Relaxed surfaces of Y2Mo2C3 (C2/m)

Miller indices refer to the conventional cell with roughly a = 11.6 Å, b = 3.3 Å, c = 5.7 Å, beta = 112.7°. A slab's termination, or an adsorbate's site, needn't be the most stable one. Unless it was free, the lattice is the bulk crystal's, which may come from another functional.

A (31-1) slab (15 C, 10 Mo and 10 Y atoms), relaxed in PBEsol:
35
Lattice="6.5673 0 0 2.1485 6.2494 0 0 0 25.8739" pbc="T T F"
Mo 0.968 1.818 7.933
Y 4.486 1.349 8.026
C 2.542 3.082 8.038
C 6.117 3.157 8.033
Y 4.265 4.797 8.041
C 2.211 6.239 7.999
Mo 7.715 4.549 8.446
Mo 5.889 3.19 10.141
Y 0.47 0.106 10.507
C 4.867 1.454 10.459
Y 2.754 2.812 10.492
C 4.386 4.614 10.475
C 7.534 4.566 10.473
Mo 6.029 5.956 10.798
Mo 4.233 4.651 12.569
Y 5.363 1.522 12.945
C 3.234 2.897 12.937
Y 7.673 4.272 12.929
C 5.874 5.986 12.885
C 2.743 6.057 12.989
Mo 2.236 1.143 13.305
Mo 2.588 6.088 15.076
C 2.083 1.181 15.398
C 5.501 1.228 15.401
Y 3.714 2.983 15.382
C 1.601 4.341 15.415
Y 5.998 5.688 15.367
Mo 7.147 2.605 15.733
Mo 5.321 1.245 17.428
Y 2.204 0.997 17.833
C 6.919 2.637 17.841
C 3.927 2.712 17.836
Y 1.982 4.446 17.848
Mo 5.5 3.977 17.941
C 6.406 5.804 17.875

A (001) slab (9 C, 6 Mo and 6 Y atoms), relaxed in PBEsol:
21
Lattice="3.3083 0 0 1.6541 5.827 0 0 0 29.2075" pbc="T T F"
Mo 3.308 3.302 7.778
C 1.654 4.453 7.886
Y 1.654 0.512 8.429
C 3.308 2.2 9.345
Y 1.654 3.832 10.336
C 3.308 5.644 10.754
Mo 3.308 1.032 11.081
Mo 3.308 5.454 12.892
C 3.308 0.856 13.192
Y 1.654 2.672 13.689
C 3.308 4.325 14.604
Y 3.308 0.152 15.519
C 1.654 1.968 16.016
Mo 3.308 3.196 16.315
Mo 1.654 1.792 18.126
C 3.308 3.007 18.453
Y 1.654 4.819 18.872
C 1.654 0.624 19.863
Y 3.308 2.312 20.778
C 1.654 4.197 21.322
Mo 3.308 5.348 21.429

A (20-1) slab (9 C, 6 Mo and 6 Y atoms), relaxed in PBEsol:
21
Lattice="3.3083 0 0 1.6541 6.398 0 0 0 28.6359" pbc="T T F"
Y 3.308 6.3 7.919
C 3.308 3.961 8.496
C 3.308 0.004 9.545
Mo 3.308 2.096 9.48
Mo 1.654 4.332 9.565
C 1.654 2.493 10.652
Y 1.654 0.2 11.438
Y 3.308 3.141 12.427
C 3.308 0.84 13.189
C 1.654 3.337 14.318
Mo 1.654 5.384 14.264
Mo 1.654 1.29 14.372
C 3.308 5.835 15.447
Y 3.308 3.534 16.209
Y 3.308 0.077 17.198
C 1.654 4.182 17.984
C 1.654 0.273 19.091
Mo 1.654 2.343 19.071
Mo 3.308 4.579 19.155
C 3.308 2.714 20.14
Y 3.308 0.375 20.717

A (201) slab (12 C, 8 Mo and 8 Y atoms), relaxed in PBEsol:
28
Lattice="3.3083 0 0 1.6541 9.5573 0 0 0 27.1921" pbc="T T F"
Mo 1.654 9.5 7.756
C 3.308 8.328 7.946
Y 1.654 6.561 8.657
Y 1.654 2.864 8.899
C 3.308 4.736 8.894
C 3.308 1.007 9.477
Mo 3.308 9.35 9.922
Mo 3.308 4.678 10.852
C 1.654 3.481 11.259
Y 3.308 1.678 11.828
C 3.308 9.367 11.97
Y 1.654 7.457 12.135
C 3.308 5.677 12.771
Mo 1.654 4.479 13.173
Mo 3.308 9.394 14.019
C 1.654 8.196 14.422
Y 3.308 6.416 15.058
C 1.654 4.506 15.222
Y 3.308 2.638 15.364
C 1.654 0.835 15.933
Mo 1.654 9.195 16.34
Mo 1.654 4.523 17.27
C 3.308 3.309 17.715
Y 1.654 1.451 18.293
C 1.654 9.137 18.298
Y 3.308 7.312 18.535
C 1.654 5.545 19.246
Mo 3.308 4.373 19.437

A (20-3) slab (36 C, 24 Mo and 24 Y atoms), relaxed in PBEsol:
84
Lattice="6.6165 0 0 1.6541 16.1914 0 0 0 26.625" pbc="T T F"
Y 6.616 4.552 8.147
Y 3.308 4.551 8.159
Mo 1.658 7.22 8.441
Mo 4.958 7.218 8.438
C 3.325 13.901 8.539
C 6.6 13.902 8.538
C 3.309 8.272 8.845
C 6.615 8.259 8.849
Y 1.673 1.388 9.076
Y 4.943 1.387 9.076
Mo 4.963 14.693 9.16
Mo 1.654 14.718 9.264
C 1.654 5.623 9.537
C 4.962 5.622 9.537
C 3.308 2.917 9.936
C 6.616 2.971 9.898
Y 4.963 9.864 10.049
Y 1.654 9.865 10.052
Mo 3.32 12.698 10.252
Mo 6.605 12.699 10.252
C 6.617 0.243 10.396
Mo 1.645 3.922 10.753
Mo 4.971 3.921 10.752
Y 3.308 6.831 11.003
Y 6.616 6.821 10.997
C 1.654 13.613 11.01
C 4.962 13.731 10.991
C 3.318 11.055 11.483
C 6.607 11.056 11.485
Mo 6.617 1.821 11.831
Mo 3.308 1.907 11.934
C 1.654 8.39 11.979
C 4.963 8.39 11.98
Y 3.295 15.278 12.016
Y 6.63 15.278 12.017
C 1.67 2.994 12.617
C 4.947 2.994 12.617
Mo 3.308 9.42 12.706
Mo 6.616 9.419 12.703
Y 1.654 12.286 12.936
Y 4.962 12.337 12.939
C 3.308 0.36 13.237
C 6.616 0.334 13.388
Y 6.617 4.549 13.686
Y 3.308 4.6 13.689
Mo 1.654 7.466 13.919
Mo 4.963 7.466 13.922
C 3.293 13.892 14.008
C 6.632 13.892 14.008
Y 1.668 1.608 14.609
Y 4.948 1.608 14.608
C 3.309 8.495 14.646
C 6.616 8.495 14.645
Mo 1.654 14.978 14.691
Mo 4.962 15.065 14.794
C 1.645 5.831 15.142
C 4.972 5.829 15.14
C 6.617 3.155 15.634
C 3.308 3.273 15.615
Y 1.654 10.055 15.622
Y 4.963 10.065 15.628
Mo 3.317 12.964 15.872
Mo 6.608 12.965 15.873
C 3.308 0.451 16.229
Mo 1.643 4.188 16.373
Mo 4.974 4.187 16.373
Y 3.308 7.021 16.573
Y 6.616 7.022 16.576
C 4.963 13.915 16.727
C 1.654 13.969 16.689
C 3.309 11.263 17.088
C 6.617 11.264 17.088
Mo 3.308 2.168 17.361
Mo 6.616 2.193 17.465
Y 3.289 15.498 17.549
Y 6.636 15.499 17.549
C 1.653 8.614 17.78
C 4.964 8.627 17.776
C 1.637 2.984 18.086
C 4.979 2.984 18.087
Mo 3.305 9.666 18.184
Mo 6.621 9.668 18.187
Y 1.654 12.335 18.466
Y 4.963 12.334 18.478

A (110) slab (12 C, 8 Mo and 8 Y atoms), relaxed in PBEsol:
28
Lattice="5.6731 0 0 -2.2214 5.6353 0 0 0 27.2555" pbc="T T F"
Y 4.21 0.729 7.75
C 0.485 2.004 8.242
Mo 2.193 2.981 8.618
C 3.301 4.692 8.824
Mo 1.116 0.555 9.455
C 3.071 1.515 9.678
Y -0.751 3.089 10.039
Y 1.919 5.273 10.843
C 0.374 1.12 11.268
Mo 2.291 2.07 11.547
C 3.463 3.68 12.055
Mo -1.069 5.292 12.547
C 3.057 0.624 12.842
Y -0.72 2.075 13.256
Y 1.951 4.34 14
C 0.395 0.156 14.413
Mo 2.3 1.124 14.709
C 3.44 2.735 15.201
Mo -1.061 4.345 15.708
C 0.857 5.295 15.988
Y 4.985 1.142 16.412
Y 1.981 3.326 17.216
C -1.841 4.9 17.577
Mo 2.335 0.225 17.8
C 3.603 1.723 18.432
Mo -0.963 3.434 18.637
C 0.746 4.411 19.013
Y 4.915 0.051 19.506

A (203) slab (21 C, 14 Mo and 14 Y atoms), relaxed in PBEsol:
49
Lattice="3.3083 0 0 1.6541 20.3319 0 0 0 25.2484" pbc="T T F"
C 1.654 20.107 7.62
Y 1.654 1.766 7.784
Mo 3.308 18.992 7.853
C 3.308 3.481 8.309
C 3.308 7.194 8.432
Y 1.654 5.29 8.624
Mo 1.654 8.363 8.632
C 3.308 14.36 9.034
Y 1.654 16.346 9.128
Mo 1.654 13.208 9.196
C 3.308 18.214 9.608
C 1.654 1.574 10.197
Mo 3.308 2.833 10.179
Y 1.654 20.034 10.21
Y 3.308 10.638 10.507
Mo 3.308 7.434 10.648
C 1.654 8.729 10.595
C 1.654 12.535 10.983
Y 3.308 14.375 11.552
C 1.654 16.235 11.562
Mo 3.308 17.498 11.584
Mo 1.654 1.923 12.285
C 3.308 3.168 12.321
Y 1.654 5.056 12.253
C 3.308 6.885 12.624
C 3.308 10.601 12.927
Y 1.654 8.714 12.996
Mo 1.654 11.847 12.963
Mo 1.654 16.603 13.664
C 3.308 17.866 13.687
Y 1.654 19.727 13.696
C 1.654 1.235 14.265
Mo 3.308 6.335 14.6
Y 3.308 3.132 14.741
C 1.654 5.041 14.653
Y 3.308 14.068 15.038
Mo 3.308 10.937 15.069
C 1.654 12.195 15.051
C 1.654 15.888 15.64
Mo 1.654 0.561 16.053
Y 3.308 17.756 16.121
C 1.654 19.742 16.214
Mo 1.654 5.406 16.616
Y 1.654 8.479 16.625
C 3.308 6.576 16.817
C 3.308 10.288 16.939
Mo 1.654 15.11 17.396
Y 1.654 12.003 17.465
C 3.308 13.994 17.628

A (10-1) slab (24 C, 16 Mo and 16 Y atoms), relaxed in PBEsol:
56
Lattice="6.6165 0 0 0 10.8441 0 0 0 26.573" pbc="T T F"
C 1.671 8.501 8.099
C 4.945 8.501 8.099
Mo 3.308 9.152 8.864
Y 0 4.424 8.988
Y 3.308 4.416 8.992
Mo 0 9.148 8.963
Y 1.674 1.127 9.292
Y 4.943 1.127 9.292
Mo 1.667 7.004 9.578
Mo 4.95 7.004 9.578
C 0 2.539 10.4
C 3.308 2.478 10.427
C 0 10.62 10.385
C 1.661 5.166 10.537
C 4.956 5.166 10.537
C 0 7.757 10.495
C 3.308 7.88 10.489
Mo 1.647 3.317 11.402
Mo 4.969 3.317 11.402
Y 1.638 9.2 11.78
Y 4.979 9.2 11.78
Mo 0 1.066 12.094
Mo 3.308 1.125 12.205
Y 0 6.113 12.164
Y 3.308 6.164 12.175
C 1.668 2.062 13.085
C 4.949 2.062 13.085
C 3.308 10.222 13.219
C 0 10.179 13.354
C 1.64 7.495 13.488
C 4.976 7.495 13.488
Y 0 3.393 14.398
Y 3.308 3.444 14.409
Mo 0 8.432 14.368
Mo 3.308 8.49 14.479
Y 1.67 0.357 14.793
Y 4.946 0.357 14.793
Mo 1.661 6.24 15.171
Mo 4.956 6.24 15.171
C 1.648 4.391 16.036
C 4.969 4.391 16.036
C 0 1.677 16.084
C 3.308 1.799 16.078
C 0 7.079 16.146
C 3.308 7.018 16.173
C 3.308 9.781 16.188
Mo 1.641 2.553 16.995
Mo 4.975 2.553 16.995
Y 1.634 8.43 17.281
Y 4.982 8.43 17.281
Mo 3.308 0.409 17.61
Y 0 5.141 17.581
Y 3.308 5.133 17.585
Mo 0 0.405 17.709
C 1.637 1.055 18.474
C 4.979 1.055 18.474

A (40-3) slab (18 C, 12 Mo and 12 Y atoms), relaxed in PBEsol:
42
Lattice="3.3083 0 0 1.6541 16.8256 0 0 0 27.8988" pbc="T T F"
Y 1.654 10.148 7.859
Mo 3.308 12.575 8.889
C 1.654 8.048 9.107
C 3.308 10.718 9.454
C 1.654 13.429 9.647
Y 3.308 3.97 9.7
Mo 3.308 8.706 10.016
Mo 1.654 6.536 10.572
C 3.308 1.877 10.928
C 1.654 4.539 11.227
Y 1.654 11.4 11.231
Y 3.308 14.559 11.298
C 3.308 7.256 11.573
Mo 1.654 2.565 11.844
Mo 3.308 0.397 12.436
C 3.308 12.542 12.664
Y 3.308 5.283 12.981
C 1.654 15.25 13.029
Y 1.654 8.39 13.099
C 1.654 1.125 13.427
Mo 1.654 13.3 13.672
Mo 3.308 11.059 14.226
C 1.654 6.408 14.471
Y 3.308 15.969 14.8
Y 3.308 2.25 14.917
C 3.308 9.109 14.87
C 1.654 11.817 15.235
Mo 3.308 7.136 15.463
Mo 1.654 4.969 16.055
C 3.308 0.278 16.325
Y 1.654 9.8 16.601
C 1.654 2.994 16.672
Y 3.308 12.959 16.668
C 3.308 5.656 16.971
Mo 1.654 0.998 17.327
Mo 1.654 15.653 17.883
Y 3.308 3.564 18.199
C 3.308 10.93 18.252
C 1.654 13.642 18.445
C 3.308 16.312 18.791
Mo 1.654 11.784 19.01
Y 3.308 14.211 20.04

A (20-3) slab (18 C, 12 Mo and 12 Y atoms), relaxed in PBEsol:
42
Lattice="3.3083 0 0 1.6541 16.1914 0 0 0 27.5632" pbc="T T F"
Y 1.654 9.979 7.803
Mo 3.308 12.595 7.943
C 1.654 13.659 8.396
C 3.308 11.057 9.121
Y 3.308 15.268 9.537
C 1.654 8.415 9.693
Mo 3.308 1.948 9.831
C 1.654 3.001 10.266
Mo 3.308 9.357 10.321
Y 1.654 12.31 10.556
C 3.308 0.379 10.936
Y 3.308 4.629 11.425
C 3.308 13.868 11.524
Mo 1.654 7.513 11.598
Mo 1.654 14.915 12.231
C 3.308 8.534 12.282
Y 1.654 1.599 12.396
C 1.654 5.853 12.814
Y 1.654 10.112 13.325
C 3.308 3.174 13.386
Mo 3.308 13.006 13.498
Mo 1.654 4.227 14.065
Y 3.308 7.121 14.239
C 1.654 14.059 14.177
C 3.308 11.381 14.749
Y 3.308 15.634 15.168
Mo 3.308 2.318 15.333
C 1.654 8.699 15.281
C 1.654 3.365 16.039
Mo 3.308 9.72 15.965
Y 1.654 12.605 16.138
C 3.308 0.662 16.627
Y 3.308 4.923 17.007
Mo 1.654 7.876 17.243
C 3.308 14.232 17.297
Mo 1.654 15.285 17.733
C 3.308 8.818 17.87
Y 1.654 1.965 18.026
C 1.654 6.176 18.443
C 3.308 3.574 19.167
Mo 1.654 4.638 19.62
Y 3.308 7.254 19.76

A (51-1) slab (18 C, 12 Mo and 12 Y atoms), relaxed in PBEsol:
42
Lattice="6.5673 0 0 0.482 8.0825 0 0 0 26.7628" pbc="T T F"
Y 4.639 1.29 8.266
Mo 1.177 1.529 8.276
C 0.072 0.008 8.584
Y 2.651 6.767 9.082
C 2.577 1.147 9.491
C 0.918 5.118 9.596
C 4.524 5.171 9.601
Mo 6.082 6.544 9.552
Mo 5.961 3.702 9.67
Y 2.816 3.49 10.162
C 5 2.182 10.523
Y 0.485 0.84 11.014
Mo 3.836 0.636 11.269
C 2.708 7.215 11.501
C 5.855 7.219 11.459
Mo 4.219 5.863 11.596
Y 1.085 5.541 12.053
C 3.235 4.273 12.431
Y 5.366 2.947 12.866
C 3.696 1.255 13.308
Mo 2.207 2.717 13.316
Mo 2.594 7.936 13.447
C 0.624 1.316 13.455
Y 6.003 7.706 13.897
C 1.567 6.379 14.331
Y 3.717 5.112 14.71
Mo 0.583 4.79 15.167
C 2.093 3.437 15.262
C 5.514 3.433 15.304
Mo 0.484 1.935 15.494
Y 3.834 1.73 15.749
C 5.887 0.388 16.24
Y 1.985 7.163 16.601
Mo 5.408 6.951 17.093
Mo 5.287 4.109 17.21
C 3.884 5.534 17.167
C 6.845 5.482 17.162
C 1.743 1.423 17.272
Y 2.151 3.885 17.681
C 4.248 2.563 18.179
Mo 3.143 1.041 18.487
Y 6.248 1.28 18.497

A (100) slab (9 C, 6 Mo and 6 Y atoms), relaxed in PBEsol with the first 7 atoms held:
21
Lattice="3.3083 0 0 0 5.6731 0 0 0 30.2779" pbc="T T F"
C 1.654 3.452 13.037
Y 0 1.964 14.22
Mo 1.654 4.601 14.732
C 1.654 0.833 15.713
C 0 3.849 15.748
Mo 0 0.081 16.729
Y 1.654 2.718 17.241
C 0 0.028 7.895
Y 1.654 4.2 8.745
Mo 0 1.072 9.4
C 0 3.089 10.284
C 1.654 0.372 10.445
Mo 1.654 2.342 11.336
Y 0 4.945 11.881
C 0 1.242 18.418
Y 1.654 5.441 19.608
Mo 0 2.413 20.105
C 1.654 1.65 21.142
C 0 4.322 21.131
Mo 1.654 3.517 22.031
Y 0 0.596 22.563
